Relaxed structures: Cmcm KCuO2(010) on Fd-3m Si(111)

4 cells of KCuO2(010) on 7 of Si(111), with [101] along [1-21]; the film is strained by +0.2% and −4.1% in the plane and +1.4% along its normal. The learned potential PET-MAD placed the film on the substrate, for up to three pairs of terminations. DFT then relaxed up to 6 Å on each side of the interface, with the rest of the substrate held and the rest of the film rigid, and the same atoms of each slab alone.

The interface (32 Cu, 7 H, 32 K, 64 O and 112 Si atoms), relaxed in r2SCAN+rVV10:
247
Lattice="0 6.6516 0 -13.441 -3.3258 0 0 0 64" pbc="T T F"
H -13.43 -3.32 7.163
H -11.509 0.006 7.163
H -7.669 0.006 7.163
H -3.829 0.006 7.163
H -9.589 3.332 7.163
H -5.749 3.332 7.163
H -1.909 3.332 7.163
Si -13.432 -3.322 8.657
Si -11.512 0.004 8.657
Si -7.672 0.004 8.657
Si -3.832 0.004 8.657
Si -9.592 3.33 8.657
Si -5.752 3.33 8.657
Si -1.911 3.33 8.657
Si -11.513 -2.215 9.413
Si -13.433 1.111 9.413
Si -9.593 1.111 9.413
Si -5.753 1.111 9.413
Si -1.913 1.111 9.413
Si -7.673 4.437 9.413
Si -3.833 4.437 9.413
Si -11.512 -2.214 11.762
Si -13.432 1.112 11.762
Si -9.591 1.112 11.762
Si -5.751 1.112 11.762
Si -1.911 1.112 11.762
Si -7.671 4.438 11.762
Si -3.831 4.438 11.762
Si -13.431 -1.106 12.542
Si -9.591 -1.106 12.542
Si -5.751 -1.106 12.542
Si -11.511 2.22 12.542
Si -7.671 2.22 12.542
Si -3.831 2.22 12.542
Si -1.911 5.546 12.542
Si -9.601 -1.109 14.889
Si -5.76 -1.109 14.889
Si -11.521 2.217 14.889
Si -7.681 2.217 14.889
Si -3.84 2.217 14.889
Si 0 2.217 14.889
Si -1.92 5.543 14.889
Si -11.521 0 15.672
Si -7.681 0 15.672
Si -3.84 0 15.672
Si 0 0 15.672
Si -9.601 3.326 15.672
Si -5.76 3.326 15.672
Si -1.92 3.326 15.672
Si -11.521 0 18.024
Si -7.681 0 18.024
Si -3.84 0 18.024
Si 0 0 18.024
Si -9.601 3.326 18.024
Si -5.76 3.326 18.024
Si -1.92 3.326 18.024
Si -11.521 -2.217 18.808
Si -9.601 1.109 18.808
Si -5.76 1.109 18.808
Si -1.92 1.109 18.808
Si -7.681 4.434 18.808
Si -3.84 4.434 18.808
Si 0 4.434 18.808
Si -11.521 -2.217 21.16
Si -9.601 1.109 21.16
Si -5.76 1.109 21.16
Si -1.92 1.109 21.16
Si -7.681 4.434 21.16
Si -3.84 4.434 21.16
Si 0 4.434 21.16
Si -9.601 -1.109 21.944
Si -5.76 -1.109 21.944
Si -11.521 2.217 21.944
Si -7.681 2.217 21.944
Si -3.84 2.217 21.944
Si 0 2.217 21.944
Si -1.92 5.543 21.944
Si -9.601 -1.109 24.295
Si -5.76 -1.109 24.295
Si -11.521 2.217 24.295
Si -7.681 2.217 24.295
Si -3.84 2.217 24.295
Si 0 2.217 24.295
Si -1.92 5.543 24.295
Si -11.521 0 25.079
Si -7.681 0 25.079
Si -3.84 0 25.079
Si 0 0 25.079
Si -9.601 3.326 25.079
Si -5.76 3.326 25.079
Si -1.92 3.326 25.079
Si -11.525 0.003 27.433
Si -7.675 0.003 27.437
Si -3.848 0.006 27.437
Si -0.003 0.002 27.438
Si -9.603 3.33 27.437
Si -5.775 3.329 27.437
Si -1.923 3.33 27.432
Si -11.52 -2.216 28.214
Si -9.604 1.105 28.205
Si -5.753 1.121 28.234
Si -1.929 1.11 28.211
Si -7.699 4.447 28.23
Si -3.844 4.431 28.199
Si -0.004 4.442 28.223
Si -11.642 -2.165 30.6
Si -5.857 1.047 30.608
Si -9.481 1.159 30.596
Si -1.805 1.165 30.597
Si -0.002 4.29 30.619
Si -7.589 4.364 30.605
Si -3.962 4.488 30.587
Si -9.58 -1.141 30.839
Si -11.518 2.201 30.933
Si -3.865 2.192 30.851
Si -1.925 5.526 30.924
Si -5.805 -1.095 31.562
Si -7.64 2.227 31.584
Si -0.003 2.203 31.72
K -11.898 0.123 34.693
K -1.754 0.998 34.68
K -8.523 2.62 34.793
K -5.141 5.136 34.809
O -12.74 -2.137 35.843
O -9.422 0.321 35.849
O -4.231 0.795 35.847
O -11.044 2.379 35.843
O -0.915 3.25 35.841
O -2.603 5.393 35.838
O -7.652 -1.754 35.861
O -6.018 2.855 35.861
Cu -8.531 -0.707 37.035
Cu -5.131 1.814 37.034
Cu -11.887 3.453 37.025
Cu -1.77 4.312 37.021
Cu -3.424 -0.241 37.09
Cu -10.228 1.357 37.094
Cu -0.11 2.218 37.09
Cu -6.835 3.876 37.11
O -12.683 -2.159 38.282
O -7.709 -1.724 38.297
O -9.341 0.326 38.288
O -4.316 0.784 38.286
O -11.079 2.423 38.283
O -5.958 2.826 38.296
O -0.981 3.267 38.28
O -2.579 5.341 38.28
K -10.202 -1.951 39.427
K -6.83 0.552 39.421
K -3.46 3.062 39.425
K -0.109 5.542 39.431
K -3.472 -0.278 40.562
K -10.192 1.385 40.562
K -0.111 2.216 40.562
K -6.832 3.879 40.562
O -11.056 -0.893 41.694
O -5.964 -0.495 41.694
O -0.975 -0.062 41.694
O -12.684 1.168 41.694
O -7.696 1.601 41.694
O -2.603 2 41.694
O -9.324 3.662 41.694
O -4.335 4.096 41.694
Cu -10.192 -1.943 42.899
Cu -6.832 0.551 42.899
Cu -3.471 3.045 42.899
Cu -0.111 5.54 42.899
Cu -11.872 0.136 42.956
Cu -1.791 0.967 42.956
Cu -8.511 2.63 42.956
Cu -5.151 5.125 42.956
O -11.008 -0.914 44.16
O -6.019 -0.48 44.16
O -0.927 -0.083 44.16
O -12.739 1.183 44.16
O -7.648 1.58 44.16
O -2.659 2.014 44.16
O -9.379 3.677 44.16
O -4.288 4.074 44.16
K -8.513 -0.695 45.294
K -5.153 1.799 45.294
K -11.873 3.462 45.294
K -1.792 4.293 45.294
K -11.872 0.138 46.436
K -1.791 0.969 46.436
K -8.512 2.632 46.436
K -5.152 5.127 46.436
O -12.736 -2.14 47.567
O -7.644 -1.742 47.567
O -9.376 0.354 47.567
O -4.283 0.752 47.567
O -11.004 2.415 47.567
O -6.016 2.849 47.567
O -0.923 3.247 47.567
O -2.655 5.343 47.567
Cu -8.512 -0.696 48.772
Cu -3.471 -0.28 48.829
Cu -10.191 1.383 48.829
Cu -5.152 1.798 48.772
Cu -0.111 2.215 48.829
Cu -11.872 3.461 48.772
Cu -6.831 3.877 48.829
Cu -1.791 4.293 48.772
O -12.688 -2.161 50.034
O -7.699 -1.727 50.033
O -9.328 0.333 50.034
O -4.339 0.767 50.033
O -11.059 2.43 50.033
O -5.968 2.827 50.034
O -0.978 3.261 50.033
O -2.608 5.322 50.034
K -10.193 -1.943 51.167
K -6.833 0.552 51.167
K -3.473 3.046 51.167
K -0.112 5.54 51.167
K -3.466 -0.28 52.3
K -10.187 1.382 52.3
K -0.106 2.214 52.3
K -6.826 3.877 52.3
O -11.068 -0.898 53.428
O -5.954 -0.492 53.428
O -0.988 -0.066 53.428
O -12.675 1.171 53.428
O -7.708 1.597 53.428
O -2.594 2.002 53.428
O -9.315 3.665 53.428
O -4.348 4.091 53.428
Cu -10.193 -1.943 54.619
Cu -6.832 0.551 54.619
Cu -3.472 3.046 54.619
Cu -0.112 5.54 54.619
Cu -11.872 0.137 54.688
Cu -1.791 0.969 54.688
Cu -8.511 2.631 54.688
Cu -5.151 5.126 54.688
O -10.998 -0.908 55.878
O -6.026 -0.484 55.878
O -0.918 -0.076 55.878
O -12.747 1.179 55.878
O -7.638 1.587 55.878
O -2.666 2.011 55.878
O -9.387 3.674 55.878
O -4.278 4.081 55.878
K -8.513 -0.693 56.858
K -5.153 1.801 56.858
K -11.873 3.464 56.858
K -1.792 4.296 56.858

The strained slab of Cmcm KCuO2(010) alone (32 Cu, 32 K and 64 O atoms), relaxed in r2SCAN+rVV10:
128
Lattice="0 6.6516 0 -13.441 -3.3258 0 0 0 35.84" pbc="T T F"
K -11.876 0.133 6.914
K -1.795 0.965 6.914
K -8.516 2.628 6.914
K -5.155 5.122 6.914
O -12.747 -2.144 7.897
O -7.643 -1.748 7.897
O -9.387 0.35 7.897
O -4.282 0.746 7.897
O -11.003 2.409 7.897
O -6.027 2.845 7.897
O -0.922 3.241 7.897
O -2.667 5.339 7.897
Cu -8.515 -0.699 9.085
Cu -5.155 1.795 9.085
Cu -11.875 3.458 9.085
Cu -1.795 4.289 9.085
Cu -3.475 -0.284 9.157
Cu -10.195 1.379 9.157
Cu -0.114 2.211 9.157
Cu -6.835 3.874 9.157
O -12.687 -2.167 10.344
O -7.704 -1.726 10.344
O -9.327 0.327 10.344
O -4.344 0.768 10.344
O -11.064 2.431 10.344
O -5.966 2.821 10.344
O -0.984 3.263 10.344
O -2.606 5.316 10.344
K -10.195 -1.947 11.489
K -6.835 0.548 11.489
K -3.475 3.042 11.489
K -0.114 5.537 11.489
K -3.474 -0.283 12.619
K -10.195 1.38 12.619
K -0.114 2.212 12.619
K -6.835 3.874 12.619
O -11.059 -0.898 13.751
O -5.966 -0.5 13.751
O -0.978 -0.066 13.751
O -12.687 1.163 13.751
O -7.698 1.596 13.751
O -2.606 1.995 13.751
O -9.326 3.657 13.751
O -4.338 4.091 13.751
Cu -10.195 -1.948 14.956
Cu -11.874 0.131 15.013
Cu -6.834 0.546 14.956
Cu -1.793 0.962 15.013
Cu -8.514 2.625 15.013
Cu -3.474 3.041 14.956
Cu -5.154 5.12 15.013
Cu -0.114 5.535 14.956
O -11.011 -0.919 16.218
O -6.021 -0.485 16.217
O -0.93 -0.088 16.218
O -12.742 1.178 16.217
O -7.651 1.575 16.218
O -2.661 2.009 16.217
O -9.382 3.672 16.217
O -4.29 4.07 16.218
K -8.516 -0.7 17.351
K -5.155 1.794 17.351
K -11.876 3.457 17.351
K -1.795 4.288 17.351
K -11.875 0.133 18.493
K -1.794 0.965 18.493
K -8.515 2.627 18.493
K -5.154 5.122 18.493
O -12.739 -2.145 19.625
O -7.646 -1.747 19.624
O -9.379 0.349 19.625
O -4.286 0.747 19.624
O -11.007 2.41 19.624
O -6.018 2.844 19.625
O -0.926 3.242 19.624
O -2.658 5.338 19.625
Cu -8.514 -0.701 20.829
Cu -5.154 1.793 20.829
Cu -11.875 3.456 20.829
Cu -1.794 4.288 20.829
Cu -3.474 -0.285 20.886
Cu -10.194 1.378 20.886
Cu -0.113 2.21 20.886
Cu -6.834 3.873 20.886
O -12.691 -2.166 22.091
O -7.702 -1.732 22.09
O -9.331 0.328 22.091
O -4.341 0.762 22.09
O -11.062 2.425 22.09
O -5.97 2.822 22.091
O -0.981 3.256 22.09
O -2.61 5.317 22.091
K -10.196 -1.948 23.224
K -6.835 0.547 23.224
K -3.475 3.041 23.224
K -0.115 5.535 23.224
K -3.469 -0.285 24.357
K -10.189 1.378 24.357
K -0.108 2.209 24.357
K -6.829 3.872 24.357
O -11.071 -0.902 25.486
O -5.957 -0.497 25.485
O -0.99 -0.071 25.486
O -12.678 1.166 25.485
O -7.711 1.592 25.486
O -2.597 1.997 25.485
O -9.317 3.66 25.485
O -4.351 4.086 25.486
Cu -10.195 -1.948 26.676
Cu -11.874 0.132 26.745
Cu -6.835 0.546 26.676
Cu -1.793 0.964 26.745
Cu -8.514 2.627 26.745
Cu -3.475 3.041 26.676
Cu -5.154 5.121 26.745
Cu -0.114 5.535 26.676
O -11.001 -0.912 27.935
O -6.029 -0.488 27.936
O -0.92 -0.081 27.935
O -12.749 1.175 27.936
O -7.641 1.582 27.935
O -2.669 2.006 27.936
O -9.389 3.669 27.936
O -4.28 4.076 27.935
K -8.516 -0.698 28.915
K -5.155 1.796 28.915
K -11.876 3.459 28.915
K -1.795 4.291 28.915
